Relaxed crystal structures

Rb3K3Fe2F12 (Ia-3d), relaxed in r2SCAN+U:
{"group": "Ia-3d", "cell": {"a": 14.527}, "sites": [["Rb", "24c", 0.125, 0, 0.25], ["K", "24d", 0.375, 0, 0.25], ["Fe", "16a", 0, 0, 0], ["F", "96h", -0.0306, 0.0532, 0.1196]]}

CsK2Fe3F12 (Pmma), relaxed in r2SCAN+U:
{"group": "Pmma", "cell": {"a": 7.653, "b": 11.699, "c": 6.282}, "sites": [["Cs", "2f", 0.25, 0.5, 0.4634], ["K", "4k", 0.25, 0.1628, 0.4955], ["Fe", "2a", 0, 0, 0], ["Fe", "4g", 0, 0.331, 0], ["F", "2b", 0, 0.5, 0], ["F", "4g", 0, 0.165, 0], ["F", "2e", 0.25, 0, 0.0886], ["F", "4k", 0.25, 0.3329, 0.0752], ["F", "4i", -0.0572, 0, 0.2925], ["F", "8l", -0.0488, 0.3243, 0.2924]]}

Rb2KFeF5 (Pmm2), relaxed in r2SCAN+U:
{"group": "Pmm2", "cell": {"a": 4.179, "b": 9.358, "c": 4.181}, "sites": [["Rb", "2h", 0.5, 0.2088, 0.5], ["K", "1b", 0, 0.5, 0.0168], ["Fe", "1a", 0, 0, -0.0007], ["F", "1c", 0.5, 0, 0.0004], ["F", "1a", 0, 0, 0.4993], ["F", "2g", 0, 0.218, -0.0015], ["F", "1d", 0.5, 0.5, 0.4591]]}

Rb2KFeF5 (Pmm2), relaxed in HSE06:
{"group": "Pmm2", "cell": {"a": 4.216, "b": 9.398, "c": 4.221}, "sites": [["Rb", "2h", 0.5, 0.2081, 0.5], ["K", "1b", 0, 0.5, 0.028], ["Fe", "1a", 0, 0, -0.0009], ["F", "1c", 0.5, 0, -0.0001], ["F", "1a", 0, 0, 0.499], ["F", "2g", 0, 0.2159, -0.0018], ["F", "1d", 0.5, 0.5, 0.4433]]}

Rb3K2Fe2F9 (C2/c), relaxed in r2SCAN+U:
{"group": "C2/c", "cell": {"a": 5.838, "b": 32.516, "c": 5.838, "beta": 90.91}, "sites": [["Rb", "4e", 0, 0.1235, 0.25], ["Rb", "4e", 0, 0.25, 0.25], ["Rb", "4e", 0, 0.3763, 0.25], ["K", "4e", 0, 0.5397, 0.25], ["K", "4e", 0, 0.9598, 0.25], ["Fe", "4e", 0, 0.685, 0.25], ["Fe", "4e", 0, 0.8146, 0.25], ["F", "4e", 0, 0.0385, 0.25], ["F", "4e", 0, 0.461, 0.25], ["F", "4e", 0, 0.6197, 0.25], ["F", "4e", 0, 0.7522, 0.25], ["F", "4e", 0, 0.8771, 0.25], ["F", "8f", 0.2432, 0.3141, 0.993], ["F", "8f", 0.2495, 0.1856, 0.5002]]}

Rb2KFeF5 (Fmmm), relaxed in r2SCAN+U:
{"group": "Fmmm", "cell": {"a": 8.366, "b": 8.367, "c": 18.714}, "sites": [["K", "8g", 0.2352, 0, 0], ["F", "8h", 0, 0.2306, 0], ["Fe", "8d", 0.25, 0, 0.25], ["F", "16n", 0.2508, 0, 0.1411], ["Rb", "16m", 0, 0.2509, 0.1456], ["F", "8i", 0, 0, 0.2493], ["F", "8f", 0.25, 0.25, 0.25]]}

Rb2KFeF5 (P-421m), relaxed in r2SCAN+U:
{"group": "P-42_1m", "cell": {"a": 5.915, "c": 18.743}, "sites": [["K", "4e", 0.2345, 0.7345, 0.0688], ["Rb", "4e", 0.2501, 0.7501, 0.5767], ["Rb", "4e", 0.2494, 0.7494, 0.7865], ["Fe", "4e", 0.25, 0.75, 0.318], ["F", "4e", 0.2692, 0.7692, 0.9334], ["F", "4e", 0.2506, 0.7506, 0.2094], ["F", "4e", 0.2497, 0.7497, 0.4263], ["F", "4d", 0, 0, 0.3183], ["F", "2c", 0, 0.5, 0.3181], ["F", "2c", 0, 0.5, 0.6814]]}

Rb2KFeF5 (P-421m), relaxed in PBEsol:
{"group": "P-42_1m", "cell": {"a": 5.911, "c": 18.52}, "sites": [["K", "4e", 0.2292, 0.7292, 0.0686], ["Rb", "4e", 0.2502, 0.7502, 0.578], ["Rb", "4e", 0.249, 0.749, 0.7852], ["Fe", "4e", 0.25, 0.75, 0.3182], ["F", "4e", 0.2752, 0.7752, 0.9332], ["F", "4e", 0.2511, 0.7511, 0.2102], ["F", "4e", 0.2496, 0.7496, 0.4258], ["F", "4d", 0, 0, 0.3184], ["F", "2c", 0, 0.5, 0.318], ["F", "2c", 0, 0.5, 0.6812]]}

Rb2KFeF5 (P-421m), relaxed in r2SCAN+U:
{"group": "P-42_1m", "cell": {"a": 5.917, "c": 37.485}, "sites": [["K", "4e", 0.2345, 0.7345, 0.1025], ["K", "4e", 0.2338, 0.7338, 0.9661], ["Rb", "4e", 0.25, 0.75, 0.3565], ["Rb", "4e", 0.25, 0.75, 0.4616], ["Rb", "4e", 0.2501, 0.7501, 0.7202], ["Rb", "4e", 0.2493, 0.7493, 0.825], ["Fe", "4e", 0.25, 0.75, 0.2271], ["Fe", "4e", 0.25, 0.75, 0.5909], ["F", "4e", 0.2692, 0.7692, 0.0344], ["F", "4e", 0.2695, 0.7695, 0.8983], ["F", "4e", 0.2507, 0.7507, 0.1728], ["F", "4e", 0.2497, 0.7497, 0.2813], ["F", "4e", 0.25, 0.75, 0.5368], ["F", "4e", 0.25, 0.75, 0.645], ["F", "4d", 0, 0, 0.2273], ["F", "2c", 0, 0.5, 0.2271], ["F", "2c", 0, 0.5, 0.7726], ["F", "4d", 0, 0, 0.4091], ["F", "2c", 0, 0.5, 0.4091], ["F", "2c", 0, 0.5, 0.5909]]}

Rb2KFeF5 (P4/nmm), relaxed in r2SCAN+U:
{"group": "P4/nmm", "origin": 1, "cell": {"a": 4.167, "c": 18.812}, "sites": [["Rb", "2c", 0, 0.5, 0.0733], ["Rb", "2c", 0, 0.5, 0.7765], ["K", "2c", 0, 0.5, 0.5742], ["Fe", "2c", 0, 0.5, 0.3293], ["F", "2c", 0, 0.5, 0.2209], ["F", "2c", 0, 0.5, 0.4361], ["F", "2c", 0, 0.5, 0.9266], ["F", "4f", 0, 0, 0.3295]]}

Rb2KFeF5 (Pccn), relaxed in r2SCAN+U:
{"group": "Pccn", "cell": {"a": 7.214, "b": 7.527, "c": 12.852}, "sites": [["Rb", "8e", 0.0672, 0.5676, 0.2428], ["K", "4c", 0.25, 0.25, 0.4969], ["Fe", "4d", 0.25, 0.75, 0.4998], ["F", "4c", 0.25, 0.25, 0.1975], ["F", "8e", 0.095, 0.6299, 0.6012], ["F", "8e", 0.173, 0.5639, 0.9051]]}
